Relaxed point defects in NaBa4B3N6 (Im-3m)

Each is one defect in a periodic cell, named by the atoms that it adds and removes. Nearby atoms may have rearranged, and its site needn't be the most stable one. Unless it was free, the lattice is the bulk crystal's, which may come from another functional.

One N vacancy (B12Ba16N23Na4, charge -2, atomic moments summing to 0.4 μB), loosely relaxed in r2SCAN:
55
Lattice="-7.9121 -7.9121 0 -7.9121 0 -7.9121 0 -7.9121 -7.9121" pbc="T T T"
N -11.75 -11.734 -14.463
Ba -13.781 -13.773 -13.988
Ba -9.664 -9.997 -13.745
N -7.753 -7.936 -13.172
N -14.532 -11.77 -11.954
N -11.755 -9.259 -11.98
Na -11.814 -11.849 -11.894
N -11.944 -14.468 -11.844
N -9.233 -11.94 -11.781
B -7.894 -7.911 -11.833
B -3.941 -7.902 -11.82
B -7.955 -3.979 -11.838
N -8.029 -7.892 -10.49
Ba -5.965 -9.862 -10.008
Ba -13.774 -9.766 -9.955
Ba -6.078 -5.839 -9.979
Ba -9.932 -13.855 -9.876
Ba -10.094 -6.008 -9.787
Ba -10.035 -9.815 -9.719
N -11.941 -11.903 -9.277
B -12.111 -7.66 -8.08
N -5.267 -7.815 -8.009
N -7.976 -13.17 -7.911
B -7.913 -11.824 -7.932
B -3.934 -11.781 -7.899
N -7.848 -10.478 -7.935
Na -7.711 -7.928 -7.896
B -3.923 -7.894 -7.927
Na -0.113 -7.932 -7.889
N -8.023 -5.335 -7.919
B -7.892 -3.991 -7.917
B -3.937 -4.029 -7.932
N -7.755 -2.651 -7.913
N -2.58 -7.976 -7.845
N -11.147 -8.407 -7.46
N -3.85 -4.063 -6.591
Ba -5.594 -1.827 -6.118
Ba -5.768 -9.835 -5.998
Ba -10.037 -6.11 -6.033
Ba -5.974 -5.84 -5.957
Ba -9.75 -9.971 -5.881
Ba -1.945 -6.004 -5.848
N -7.85 -7.915 -5.345
N -4.02 -6.566 -4.058
B -7.91 -7.9 -3.999
B -3.934 -7.911 -4.02
N -6.545 -3.872 -4.039
B -7.89 -3.961 -3.945
Na -3.965 -3.968 -3.944
N -3.852 -1.332 -3.893
N -1.385 -4.089 -3.815
N -7.968 -7.906 -2.652
Ba -5.902 -5.954 -1.915
Ba -1.955 -2.056 -1.923
N -4.026 -3.807 -1.331

One B vacancy (B11Ba16N24Na4, charge -2, atomic moments summing to 0.7 μB), relaxed in r2SCAN:
55
Lattice="-7.9121 -7.9121 0 -7.9121 0 -7.9121 0 -7.9121 -7.9121" pbc="T T T"
N -11.824 -11.862 -14.482
Ba -9.929 -9.854 -13.885
Ba -13.872 -13.747 -13.746
N -7.922 -7.937 -13.193
N -11.806 -14.481 -11.865
N -14.195 -11.88 -11.852
Na -11.774 -11.865 -11.872
N -9.258 -11.857 -11.881
N -11.829 -9.256 -11.875
B -7.912 -7.94 -11.849
N -7.904 -7.935 -10.502
Ba -13.869 -9.995 -9.981
Ba -5.979 -5.852 -9.969
Ba -9.801 -5.829 -9.997
Ba -9.891 -13.871 -9.865
Ba -9.909 -9.854 -9.868
Ba -5.917 -9.868 -9.853
N -11.804 -11.875 -9.256
N -7.9 -13.194 -7.938
B -7.911 -11.849 -7.938
N -7.921 -10.502 -7.933
N -13.272 -7.919 -7.901
B -11.924 -7.909 -7.915
N -10.577 -7.898 -7.93
Na -7.906 -7.915 -7.911
N -5.245 -7.924 -7.898
B -3.899 -7.913 -7.913
N -2.551 -7.905 -7.926
N -7.901 -5.321 -7.893
B -7.912 -3.974 -7.887
B -3.955 -3.957 -7.913
N -7.924 -2.63 -7.888
N -4.019 -3.95 -6.57
Ba -9.911 -5.951 -5.976
Ba -5.912 -5.969 -5.96
Ba -5.935 -1.955 -5.957
Ba -9.832 -9.972 -5.856
Ba -1.953 -5.822 -5.85
Ba -6.027 -10.002 -5.828
N -7.92 -7.89 -5.323
B -7.911 -7.887 -3.976
B -3.954 -7.911 -3.957
N -3.99 -6.567 -3.951
B -7.911 -3.954 -3.958
Na -4.05 -3.96 -3.96
N -1.629 -3.95 -3.971
N -4.018 -1.344 -3.959
B -3.956 0 -3.956
N -6.564 -3.964 -3.946
N -7.903 -7.889 -2.632
Ba -1.945 -2.067 -2.091
Ba -5.898 -5.981 -1.932
N -3.996 -3.962 -1.345
Na -7.91 -7.913 -0.009
B -3.954 -3.956 -0.001

One interstitial N atom (B12Ba16N25Na4, charge +1), loosely relaxed in r2SCAN:
57
Lattice="-7.9121 -7.9121 0 -7.9121 0 -7.9121 0 -7.9121 -7.9121" pbc="T T T"
N -11.922 -11.897 -14.475
Ba -10.096 -9.776 -13.919
Ba -13.809 -13.905 -13.738
N -7.966 -7.943 -13.252
B -11.9 -15.801 -11.918
N -14.539 -12.053 -11.87
Na -11.847 -11.84 -11.882
N -9.25 -11.663 -11.894
N -12.053 -9.244 -11.875
B -7.915 -7.888 -11.904
N -11.734 -14.463 -11.845
B -7.927 -11.872 -11.815
B -11.899 -7.905 -11.828
N -7.859 -7.836 -10.56
Ba -14.069 -10.077 -10.009
Ba -9.776 -13.697 -9.888
Ba -6.009 -9.925 -9.869
Ba -9.948 -9.725 -9.949
Ba -9.728 -5.737 -9.893
Ba -5.79 -6.032 -9.818
N -11.866 -11.788 -9.265
N -8.054 -10.534 -7.965
N -2.655 -7.734 -7.964
N -10.342 -7.567 -7.951
N -8.108 -2.549 -7.965
N -7.787 -13.215 -7.861
B -7.921 -11.875 -7.913
B -3.966 -11.85 -7.91
N -5.325 -8.051 -7.865
B -11.613 -7.965 -7.913
N -13.112 -7.914 -7.862
Na -7.901 -7.872 -7.914
B -3.989 -7.894 -7.914
Na -0.12 -7.883 -7.921
N -7.714 -5.213 -7.867
B -3.992 -3.952 -7.919
B -7.92 -3.884 -7.919
N -12.544 -9.138 -7.84
N -4.016 -4.012 -6.578
Ba -6.085 -9.994 -5.96
Ba -10.036 -9.816 -6.02
Ba -5.868 -6.084 -5.87
Ba -1.94 -5.87 -5.936
Ba -9.779 -5.819 -5.92
Ba -6.243 -2.211 -5.825
N -7.957 -7.958 -5.256
N -4.154 -1.314 -4.068
B -7.961 -11.862 -4.015
Na -3.957 -3.944 -3.964
N -1.372 -3.75 -4.042
B -7.91 -7.889 -3.912
N -3.827 -6.566 -3.878
N -6.592 -4.145 -3.855
N -7.864 -7.824 -2.564
Ba -2.109 -1.794 -2.05
Ba -5.82 -5.924 -1.936
N -3.927 -3.881 -1.344

One interstitial N atom (B12Ba16N25Na4, charge +3), loosely relaxed in r2SCAN:
57
Lattice="-7.9121 -7.9121 0 -7.9121 0 -7.9121 0 -7.9121 -7.9121" pbc="T T T"
N -12.002 -12.071 -14.512
Ba -9.86 -10.612 -13.929
Ba -13.864 -13.857 -13.824
N -8.509 -8.036 -13.635
B -8.254 -7.915 -12.235
N -11.716 -9.246 -12.04
N -14.416 -11.862 -11.851
N -11.919 -14.488 -11.787
N -9.259 -12.035 -11.754
Na -11.931 -11.939 -11.801
B -7.911 -11.931 -11.787
B -15.756 -11.772 -11.789
B -4.007 -7.923 -11.815
N -7.877 -7.865 -11.004
Ba -9.904 -13.829 -9.857
Ba -9.919 -9.912 -9.925
Ba -5.918 -9.875 -9.9
Ba -13.782 -9.829 -9.948
Ba -9.955 -5.89 -9.86
Ba -5.947 -5.859 -9.874
N -11.877 -11.858 -9.283
Na -15.66 -7.923 -8.077
N -10.522 -7.923 -7.959
B -7.86 -4.078 -7.961
N -7.82 -2.73 -8.014
N -7.921 -13.156 -7.894
B -11.938 -11.784 -7.944
B -7.904 -11.803 -7.924
N -7.916 -10.452 -7.925
N -13.217 -7.897 -7.873
B -11.872 -7.91 -7.92
N -4.835 -7.88 -7.943
N -7.942 -5.423 -7.871
Na -8.039 -7.915 -7.782
B -3.602 -7.913 -7.573
N -2.199 -8.028 -7.323
N -4.076 -3.808 -6.595
N -1.882 -7.841 -6.039
Ba -5.959 -1.997 -5.969
Ba -5.926 -9.936 -5.91
Ba -9.938 -9.75 -5.911
Ba -9.948 -6.138 -5.861
Ba -5.944 -5.912 -5.864
Ba -1.998 -5.267 -5.871
N -7.869 -7.945 -5.297
B -3.845 -7.889 -4.069
N -3.923 -6.54 -3.973
B -7.903 -7.915 -3.948
N -6.576 -3.905 -3.926
Na -4.065 -3.857 -3.855
N -3.991 -1.358 -3.948
N -1.276 -3.777 -3.829
N -7.946 -7.881 -2.603
Ba -5.93 -5.916 -1.974
Ba -1.945 -1.979 -1.975
N -3.984 -3.896 -1.364
B -4.049 -4.034 -0.03

One interstitial N atom (B12Ba16N25Na4, charge -1), loosely relaxed in r2SCAN:
57
Lattice="-7.9121 -7.9121 0 -7.9121 0 -7.9121 0 -7.9121 -7.9121" pbc="T T T"
N -12.034 -11.865 -14.514
Ba -10.005 -9.832 -13.923
Ba -13.92 -13.862 -13.756
N -7.931 -7.945 -13.233
N -9.332 -7.847 -12.361
N -9.274 -11.853 -12.015
N -11.829 -14.477 -11.895
Na -11.888 -11.852 -11.884
B -7.933 -11.858 -11.885
N -12.082 -9.263 -11.854
N -14.502 -11.922 -11.754
B -8.014 -7.918 -11.75
N -7.476 -7.934 -10.479
Ba -9.813 -9.784 -10.093
Ba -9.78 -6.029 -10.119
Ba -9.785 -13.819 -9.993
Ba -13.804 -9.922 -9.789
Ba -5.845 -9.915 -9.77
Ba -5.812 -5.972 -9.785
N -11.695 -11.822 -9.273
N -10.549 -7.885 -8.068
N -2.604 -7.887 -8.084
N -7.927 -5.321 -7.977
N -7.892 -13.207 -7.928
B -7.939 -11.86 -7.936
B -11.862 -11.84 -7.938
N -7.977 -10.513 -7.942
B -11.888 -7.912 -7.934
Na -7.89 -7.912 -7.946
B -3.939 -7.913 -7.911
B -11.86 -3.988 -7.938
B -7.934 -3.974 -7.941
N -7.936 -2.627 -7.903
N -13.228 -7.938 -7.793
N -5.273 -7.938 -7.74
N -4.125 -3.942 -6.602
Ba -10.007 -9.873 -6.071
Ba -9.972 -5.898 -6.091
Ba -2.06 -5.926 -6.045
Ba -6.073 -9.907 -5.852
Ba -6.043 -5.936 -5.865
Ba -6.043 -1.972 -5.831
N -8.069 -7.907 -5.314
N -1.357 -3.912 -4.099
B -11.848 -7.913 -3.971
B -7.947 -7.914 -3.972
B -4.128 -7.913 -3.963
N -4.149 -6.564 -3.952
Na -3.975 -3.974 -3.963
B -0.018 -3.963 -3.97
N -3.948 -1.35 -3.971
N -6.593 -3.957 -3.843
N -7.828 -7.92 -2.631
Ba -1.914 -2.001 -2.057
Ba -5.85 -5.945 -1.887
N -3.784 -4.03 -1.361
Na -0.024 -0.009 -0.034

One interstitial N atom (B12Ba16N25Na4, charge -3), loosely relaxed in r2SCAN:
57
Lattice="-7.9121 -7.9121 0 -7.9121 0 -7.9121 0 -7.9121 -7.9121" pbc="T T T"
N -11.877 -11.86 -14.504
Ba -13.937 -13.874 -13.851
Ba -9.906 -9.8 -13.787
N -7.759 -7.885 -13.249
N -11.825 -14.477 -11.901
N -14.481 -11.865 -11.881
Na -11.876 -11.87 -11.885
N -9.262 -11.911 -11.911
N -12.042 -9.243 -11.857
B -11.405 -7.909 -11.89
N -9.891 -7.914 -11.894
B -8.373 -7.916 -11.908
N -7.732 -7.947 -10.578
Ba -9.887 -9.807 -10.004
Ba -9.883 -6.019 -10.008
Ba -6.014 -6.015 -9.964
Ba -9.878 -13.82 -9.89
Ba -13.766 -9.884 -9.927
Ba -6.017 -9.869 -9.912
N -11.86 -11.912 -9.282
N -7.91 -13.212 -7.974
B -3.964 -7.916 -7.963
N -2.62 -7.918 -7.992
B -11.872 -11.871 -7.937
B -7.913 -11.866 -7.934
N -7.919 -10.52 -7.895
N -13.21 -7.919 -7.918
B -11.866 -7.91 -7.907
N -10.521 -7.9 -7.899
Na -7.911 -7.916 -7.931
N -5.308 -7.916 -7.93
N -7.912 -5.306 -7.947
B -7.911 -3.96 -7.936
N -7.921 -2.613 -7.925
N -3.97 -3.916 -6.592
Ba -9.899 -9.917 -5.989
Ba -9.894 -5.893 -6.005
Ba -5.864 -9.836 -5.873
Ba -1.985 -6.018 -5.88
Ba -5.863 -5.95 -5.928
Ba -6.039 -1.903 -5.887
N -7.967 -7.903 -5.326
B -7.913 -11.84 -3.976
B -11.836 -7.913 -3.98
B -7.951 -7.912 -3.979
N -4.12 -6.571 -4.007
B -7.917 -3.985 -3.981
N -6.573 -3.969 -3.966
Na -3.964 -3.958 -3.97
N -1.345 -3.907 -3.981
N -3.921 -1.348 -3.971
N -7.947 -7.922 -2.632
Ba -5.843 -5.999 -2.065
Ba -1.975 -2.015 -1.972
N -3.945 -3.964 -1.371
Na -7.908 -7.912 -0.011
B -3.961 -3.955 -0.025

One interstitial N atom (B12Ba16N25Na4, charge +2, atomic moments summing to 0.7 μB), relaxed in r2SCAN:
57
Lattice="-7.9121 -7.9121 0 -7.9121 0 -7.9121 0 -7.9121 -7.9121" pbc="T T T"
N -11.996 -12.032 -14.516
Ba -9.903 -10.484 -13.857
N -9.791 -7.917 -13.949
Ba -13.877 -13.845 -13.834
N -8.416 -7.932 -13.649
B -8.193 -7.914 -12.255
N -14.434 -11.875 -11.854
N -11.835 -9.271 -11.905
B -11.818 -7.916 -11.92
N -11.908 -14.483 -11.819
Na -11.941 -11.941 -11.784
B -7.909 -11.936 -11.795
B -15.775 -11.792 -11.793
B -3.993 -7.918 -11.831
N -9.255 -12.026 -11.748
N -7.865 -7.899 -10.997
Ba -9.91 -13.852 -9.852
Ba -13.808 -9.863 -9.915
Ba -9.922 -9.908 -9.925
Ba -5.912 -9.881 -9.905
Ba -9.95 -5.925 -9.915
Ba -5.938 -5.918 -9.892
N -11.878 -11.884 -9.266
N -4.834 -7.899 -7.958
N -7.865 -2.757 -7.953
N -7.889 -13.084 -7.94
B -11.939 -11.798 -7.927
B -7.884 -11.735 -7.941
N -7.902 -10.384 -7.916
N -13.222 -7.898 -7.878
B -11.876 -7.91 -7.916
N -10.527 -7.92 -7.945
N -7.927 -5.455 -7.907
B -7.883 -4.105 -7.942
Na -8.041 -7.918 -7.782
B -3.574 -7.907 -7.633
N -2.18 -7.914 -7.411
N -4.076 -3.809 -6.581
Ba -5.906 -9.905 -5.894
Ba -9.937 -9.773 -5.892
Ba -9.944 -6.08 -5.877
Ba -5.905 -5.922 -5.883
Ba -1.983 -5.366 -5.906
Ba -5.974 -1.98 -5.943
N -7.881 -7.927 -5.295
N -3.942 -6.56 -3.97
B -7.909 -7.914 -3.946
N -6.571 -3.923 -3.944
Na -4.044 -3.877 -3.881
N -3.979 -1.353 -3.943
N -1.295 -3.802 -3.834
N -7.944 -7.9 -2.601
Ba -5.924 -5.932 -1.997
Ba -1.959 -1.99 -1.946
N -3.97 -3.929 -1.374
Na -7.767 -7.896 -0.145
B -4.034 -4.029 -0.036

One interstitial N atom (B12Ba16N25Na4, charge -2, atomic moments summing to 0.7 μB), loosely relaxed in r2SCAN:
57
Lattice="-7.9121 -7.9121 0 -7.9121 0 -7.9121 0 -7.9121 -7.9121" pbc="T T T"
N -11.869 -12.01 -14.509
Ba -9.907 -9.902 -13.868
Ba -13.921 -13.999 -13.702
N -7.769 -8.086 -13.193
N -12.027 -9.224 -12.069
N -14.477 -11.855 -11.876
Na -11.888 -11.874 -11.889
N -9.259 -11.908 -11.894
B -11.397 -7.912 -11.891
N -9.897 -7.914 -11.891
B -8.414 -7.915 -11.893
N -11.838 -14.483 -11.759
N -7.767 -7.742 -10.595
Ba -13.767 -9.701 -10.08
Ba -6.004 -9.735 -10.08
Ba -9.901 -9.819 -9.998
Ba -9.903 -5.918 -9.911
Ba -9.878 -13.756 -9.811
Ba -5.986 -5.839 -9.791
N -11.88 -11.751 -9.277
N -7.907 -10.527 -8.058
N -7.92 -2.615 -8.065
N -5.305 -7.93 -7.958
B -3.958 -7.925 -7.963
N -2.612 -7.915 -7.968
B -11.88 -11.868 -7.936
B -7.904 -11.868 -7.934
Na -15.809 -7.921 -7.933
N -13.213 -7.897 -7.91
B -11.867 -7.902 -7.906
N -10.521 -7.912 -7.901
Na -7.903 -7.907 -7.93
B -7.922 -3.956 -7.935
N -7.906 -13.209 -7.81
N -7.918 -5.297 -7.804
N -3.968 -4.074 -6.595
Ba -9.883 -9.982 -6.057
Ba -5.983 -2.08 -6.08
Ba -5.892 -9.997 -6.045
Ba -9.881 -5.992 -5.912
Ba -1.978 -6.009 -5.88
Ba -5.858 -6.124 -5.789
N -7.952 -8.046 -5.322
N -3.927 -1.34 -4.113
B -7.911 -11.843 -3.968
B -11.839 -7.912 -3.98
B -7.949 -7.913 -3.982
B -7.913 -3.984 -3.992
N -6.567 -3.972 -3.996
Na -3.971 -3.954 -3.974
N -1.345 -3.919 -3.978
N -4.11 -6.598 -3.803
N -7.951 -7.78 -2.642
Ba -1.972 -1.926 -2.051
Ba -5.893 -5.834 -1.911
N -3.955 -3.815 -1.363
B -3.953 -3.956 -0.024

One interstitial Ba atom (B12Ba17N24Na4, charge +1, atomic moments summing to 0.5 μB), loosely relaxed in r2SCAN:
57
Lattice="-7.9121 -7.9121 0 -7.9121 0 -7.9121 0 -7.9121 -7.9121" pbc="T T T"
N -11.878 -12.164 -14.49
Ba -9.535 -10.886 -14.141
Ba -13.842 -13.926 -13.803
N -7.871 -8.024 -13.274
N -14.447 -11.891 -11.898
B -7.888 -7.943 -11.923
N -11.917 -14.485 -11.775
Na -11.904 -11.88 -11.814
N -9.243 -11.902 -11.776
B -7.892 -11.873 -11.804
B -15.78 -11.79 -11.819
B -3.994 -7.917 -11.814
N -12.084 -9.153 -11.646
N -7.941 -7.869 -10.584
Ba -9.861 -13.804 -9.896
Ba -13.903 -9.89 -9.883
Ba -9.917 -9.867 -9.87
Ba -5.945 -9.844 -9.92
Ba -9.896 -5.888 -9.859
Ba -5.94 -5.905 -9.875
N -11.866 -11.869 -9.248
B -3.988 -7.844 -8.07
N -2.64 -7.801 -8.129
N -7.762 -2.756 -8.103
N -7.78 -13.086 -7.978
B -7.823 -11.742 -7.984
B -7.804 -4.092 -8.029
B -11.874 -11.847 -7.908
N -7.929 -10.407 -7.914
N -13.241 -7.912 -7.903
B -11.898 -7.92 -7.926
N -10.548 -7.93 -7.918
Na -7.861 -7.901 -7.929
N -5.318 -7.869 -7.908
B -11.893 -4.06 -7.912
N -8 -5.399 -7.809
N -3.949 -3.918 -6.556
Ba -1.667 -5.166 -6.073
Ba -5.865 -9.968 -5.978
Ba -5.872 -1.98 -5.974
Ba -9.859 -9.73 -5.899
Ba -5.966 -5.919 -5.896
Ba -9.974 -6.237 -5.836
Ba -2.601 -8.076 -5.563
N -7.821 -7.966 -5.283
N -6.554 -3.914 -3.955
N -3.962 -1.347 -3.978
B -7.854 -7.914 -3.934
Na -3.991 -3.938 -3.905
N -1.304 -3.808 -3.868
N -4.026 -6.501 -3.809
B -4.243 -7.817 -3.607
N -7.918 -7.859 -2.593
Ba -2.001 -1.914 -1.99
Ba -5.952 -5.871 -1.908
N -3.95 -3.874 -1.328
Na -7.885 -7.903 -0.032

One interstitial B atom (B13Ba16N24Na4, charge +3), loosely relaxed in r2SCAN:
57
Lattice="-7.9121 -7.9121 0 -7.9121 0 -7.9121 0 -7.9121 -7.9121" pbc="T T T"
N -12.011 -12.065 -14.523
Ba -13.836 -13.874 -13.834
Ba -9.948 -10.61 -13.845
N -8.492 -7.916 -13.418
B -8.22 -7.91 -12.057
N -11.731 -9.259 -12.035
N -11.891 -14.484 -11.799
Na -11.941 -11.98 -11.765
N -14.437 -11.911 -11.841
B -15.771 -11.77 -11.78
B -4.017 -7.919 -11.804
N -9.246 -12.01 -11.737
N -7.9 -7.901 -10.805
Ba -9.878 -13.831 -9.876
Ba -13.801 -9.873 -9.941
Ba -9.94 -9.915 -9.879
Ba -5.961 -9.946 -9.881
Ba -9.912 -5.871 -9.868
Ba -5.952 -5.912 -9.867
N -11.892 -11.893 -9.269
N -10.501 -7.888 -7.962
N -7.891 -2.601 -7.952
N -7.85 -13.236 -7.948
B -7.885 -11.884 -7.936
B -11.94 -11.796 -7.931
N -7.971 -10.536 -7.874
N -13.195 -7.933 -7.892
B -11.85 -7.91 -7.93
N -5.061 -7.933 -7.927
N -7.927 -5.303 -7.876
B -7.887 -3.954 -7.936
Na -7.981 -7.921 -7.835
B -3.805 -7.913 -7.623
N -2.441 -7.894 -7.363
N -4.063 -3.793 -6.584
B -1.59 -7.904 -6.355
Ba -5.971 -9.959 -5.899
Ba -9.963 -9.683 -5.895
Ba -9.907 -6.107 -5.884
Ba -5.922 -5.907 -5.893
Ba -1.951 -5.215 -5.886
Ba -5.966 -2.008 -5.945
N -7.86 -7.919 -5.314
B -3.789 -7.904 -4.119
N -3.776 -6.547 -4.101
B -7.892 -7.914 -3.966
B -7.897 -4.031 -3.874
N -6.559 -3.954 -3.934
Na -4.046 -3.853 -3.881
N -4.037 -1.354 -3.915
N -1.288 -3.723 -3.831
N -7.928 -7.904 -2.621
Ba -5.868 -5.975 -2.032
Ba -1.988 -1.962 -1.957
N -3.982 -3.932 -1.379
Na -7.65 -7.901 -0.255
B -4.049 -4.047 -0.043

One interstitial B atom (B13Ba16N24Na4, charge +2, atomic moments summing to 0.6 μB), loosely relaxed in r2SCAN:
57
Lattice="-7.9121 -7.9121 0 -7.9121 0 -7.9121 0 -7.9121 -7.9121" pbc="T T T"
N -12.013 -12.021 -14.505
Ba -9.901 -10.497 -13.858
Ba -13.876 -13.855 -13.844
N -8.456 -8.062 -13.435
B -8.178 -7.958 -12.087
N -11.766 -9.219 -11.965
N -11.875 -14.501 -11.864
Na -11.926 -11.972 -11.802
N -14.415 -11.899 -11.85
B -15.75 -11.767 -11.774
B -4.008 -7.933 -11.814
N -9.259 -12.016 -11.738
N -7.864 -7.936 -10.818
Ba -9.893 -5.916 -9.953
Ba -9.891 -13.873 -9.878
Ba -5.955 -9.959 -9.854
Ba -13.804 -9.903 -9.909
Ba -9.926 -9.925 -9.896
Ba -5.933 -5.963 -9.897
N -11.87 -11.915 -9.281
Na -15.652 -7.967 -8.084
N -7.833 -13.176 -8.003
N -10.525 -7.882 -7.967
N -5.015 -7.931 -7.95
B -7.867 -4.034 -7.958
N -7.854 -2.684 -7.951
B -11.962 -11.769 -7.95
B -7.877 -11.829 -7.949
N -13.219 -7.928 -7.868
B -11.873 -7.905 -7.92
N -7.913 -5.382 -7.932
N -7.976 -10.487 -7.837
Na -7.981 -7.913 -7.843
B -3.743 -7.952 -7.647
N -2.392 -8.052 -7.378
N -4.12 -3.72 -6.611
B -1.681 -7.664 -6.236
Ba -1.946 -5.106 -5.958
Ba -5.943 -9.907 -5.873
Ba -9.904 -6.041 -5.929
Ba -5.888 -5.899 -5.938
Ba -6.004 -1.969 -5.885
Ba -9.983 -9.638 -5.848
N -7.869 -7.876 -5.297
B -3.821 -7.865 -4.094
N -3.833 -6.507 -4.091
B -7.903 -7.908 -3.949
B -7.91 -4.044 -3.874
N -6.571 -3.97 -3.935
Na -4.058 -3.882 -3.864
N -4.034 -1.368 -3.871
N -1.265 -3.729 -3.804
N -7.943 -7.942 -2.604
Ba -5.881 -6.003 -2.042
Ba -2 -1.991 -1.92
N -3.97 -3.985 -1.367
B -4.042 -4.054 -0.028

N in place of one Na atom (B12Ba16N25Na3, charge +2), loosely relaxed in r2SCAN:
56
Lattice="-7.9121 -7.9121 0 -7.9121 0 -7.9121 0 -7.9121 -7.9121" pbc="T T T"
N -11.836 -11.801 -14.469
Ba -13.914 -13.84 -13.961
Ba -9.84 -10.015 -13.283
N -7.923 -7.93 -12.939
B -15.766 -11.978 -11.97
N -11.933 -14.475 -11.87
N -14.436 -11.826 -11.86
Na -11.935 -11.982 -11.771
N -9.233 -12.09 -11.699
N -11.846 -9.229 -11.696
B -7.89 -7.898 -11.596
N -7.864 -7.879 -10.252
Ba -9.869 -14.007 -9.873
Ba -5.88 -9.951 -9.916
Ba -10.022 -6.03 -9.945
Ba -5.962 -5.869 -9.943
Ba -13.814 -9.806 -9.841
Ba -9.848 -10.028 -9.71
N -11.89 -11.933 -9.261
N -8.013 -13.103 -7.966
B -7.866 -11.772 -7.907
N -7.748 -10.434 -7.859
N -2.468 -9.02 -7.923
N -1.195 -8.643 -7.894
B -3.634 -8.243 -7.925
Na -7.97 -8.064 -7.913
N -13.051 -7.864 -7.943
B -11.712 -7.903 -7.918
N -10.368 -7.936 -7.899
N -4.83 -7.758 -7.932
N -8.004 -4.39 -7.93
B -3.962 -3.965 -7.915
B -11.828 -3.921 -7.91
B -8.307 -3.133 -7.894
N -8.23 -1.709 -7.884
N -3.942 -3.894 -6.57
Ba -9.84 -9.941 -6.005
Ba -1.894 -6.059 -5.994
Ba -5.927 -5.801 -5.986
Ba -5.883 -9.874 -5.867
Ba -9.962 -5.94 -5.946
Ba -5.909 -1.803 -5.934
N -7.822 -7.781 -5.581
B -7.886 -7.884 -4.241
N -1.281 -4.199 -4.154
Na -4.051 -4.064 -4.069
B -11.884 -7.905 -3.988
N -4.043 -6.55 -4.042
N -6.563 -3.907 -4.007
N -3.923 -1.344 -4.029
B -3.993 -7.886 -3.92
B -7.892 -4.05 -3.891
N -7.954 -8.021 -2.905
Ba -1.915 -2.219 -2.467
Ba -6.078 -6.008 -1.942
N -3.935 -3.98 -1.35

N in place of one Na atom (B12Ba16N25Na3, charge -2), loosely relaxed in r2SCAN:
56
Lattice="-7.9121 -7.9121 0 -7.9121 0 -7.9121 0 -7.9121 -7.9121" pbc="T T T"
N -12.079 -11.73 -14.588
N -8.089 -7.79 -14.136
Ba -10 -9.62 -13.975
Ba -13.97 -13.933 -13.948
N -8.152 -7.683 -12.764
N -11.74 -14.504 -12.099
N -9.241 -11.744 -12.073
Na -11.858 -11.879 -11.935
N -11.972 -9.255 -11.757
N -14.501 -12.034 -11.718
B -7.76 -8.044 -11.537
N -7.647 -8.142 -10.207
Ba -9.616 -5.989 -10.219
Ba -9.617 -13.917 -10.097
Ba -9.829 -9.896 -9.962
Ba -5.674 -6.166 -9.915
Ba -5.897 -10.134 -9.658
Ba -13.862 -10.035 -9.658
N -11.679 -11.982 -9.317
N -2.848 -7.729 -8.29
N -7.723 -12.998 -8.235
N -10.37 -7.764 -8.162
N -7.728 -5.455 -8.122
B -11.869 -11.859 -7.989
B -7.929 -11.707 -7.954
B -11.692 -7.896 -8.004
B -7.897 -4.134 -7.996
Na -7.9 -7.927 -7.875
B -4.123 -7.924 -7.941
N -13.006 -8.055 -7.811
N -8.09 -2.817 -7.841
N -8.106 -10.404 -7.709
N -5.417 -8.084 -7.645
N -4.158 -3.815 -6.666
Ba -1.916 -5.814 -6.276
Ba -9.915 -5.721 -6.23
Ba -10.148 -9.689 -5.991
Ba -5.966 -5.902 -5.953
Ba -6.275 -1.827 -5.878
Ba -6.157 -9.894 -5.718
N -8.121 -7.723 -5.411
N -3.859 -6.586 -4.158
N -1.323 -3.777 -4.164
B -7.925 -7.907 -4.101
B -7.912 -11.863 -3.986
B -11.874 -7.92 -4.003
B -3.959 -7.92 -4.003
B -7.905 -3.948 -4.012
Na -3.976 -3.941 -4.012
N -6.573 -4.068 -3.863
N -4.092 -1.337 -3.825
N -7.708 -8.106 -2.792
Ba -5.778 -6.167 -1.951
Ba -1.903 -1.948 -1.975
N -3.724 -4.148 -1.399
B -3.941 -3.985 -0.08

N in place of one Na atom (B12Ba16N25Na3, charge +1, atomic moments summing to 0.7 μB), relaxed in r2SCAN:
56
Lattice="-7.9121 -7.9121 0 -7.9121 0 -7.9121 0 -7.9121 -7.9121" pbc="T T T"
N -11.851 -11.841 -14.464
Ba -13.895 -13.835 -13.953
Ba -9.848 -9.959 -13.356
N -7.872 -7.894 -12.911
B -15.773 -11.968 -11.974
N -11.915 -14.472 -11.876
N -14.441 -11.816 -11.873
Na -11.909 -11.981 -11.781
N -9.231 -12.076 -11.722
N -11.857 -9.23 -11.682
B -7.861 -7.892 -11.57
N -7.86 -7.896 -10.229
Ba -9.843 -14.056 -9.858
Ba -5.84 -9.933 -9.895
Ba -9.989 -5.989 -9.938
Ba -5.962 -5.854 -9.924
Ba -13.863 -9.825 -9.814
Ba -9.835 -10.027 -9.726
N -11.864 -11.946 -9.266
N -8.002 -13.107 -7.971
B -11.856 -11.881 -7.92
B -7.863 -11.775 -7.905
N -7.749 -10.439 -7.85
N -2.604 -8.979 -7.934
N -1.251 -8.619 -7.87
B -3.751 -8.22 -7.924
Na -7.921 -8.066 -7.911
N -13.044 -7.877 -7.935
B -11.704 -7.911 -7.916
N -10.36 -7.939 -7.903
N -4.969 -7.738 -7.931
N -8 -4.456 -7.948
B -11.836 -3.957 -7.905
B -8.309 -3.18 -7.89
N -8.304 -1.79 -7.877
N -3.935 -3.888 -6.576
Ba -9.837 -9.937 -6.002
Ba -1.878 -6.103 -6.032
Ba -9.928 -5.904 -5.963
Ba -5.926 -5.782 -6.003
Ba -5.954 -1.819 -5.958
Ba -5.849 -9.857 -5.87
N -7.825 -7.786 -5.593
B -7.861 -7.878 -4.254
N -1.287 -4.194 -4.152
Na -4.013 -4.053 -4.071
B -11.88 -7.904 -3.998
N -4.015 -6.551 -4.045
N -6.555 -3.897 -3.988
N -3.929 -1.342 -4.035
B -3.987 -7.887 -3.91
B -7.889 -4.035 -3.896
N -7.904 -8.004 -2.918
Ba -1.9 -2.175 -2.397
Ba -6.048 -6.001 -1.946
N -3.945 -4.03 -1.344
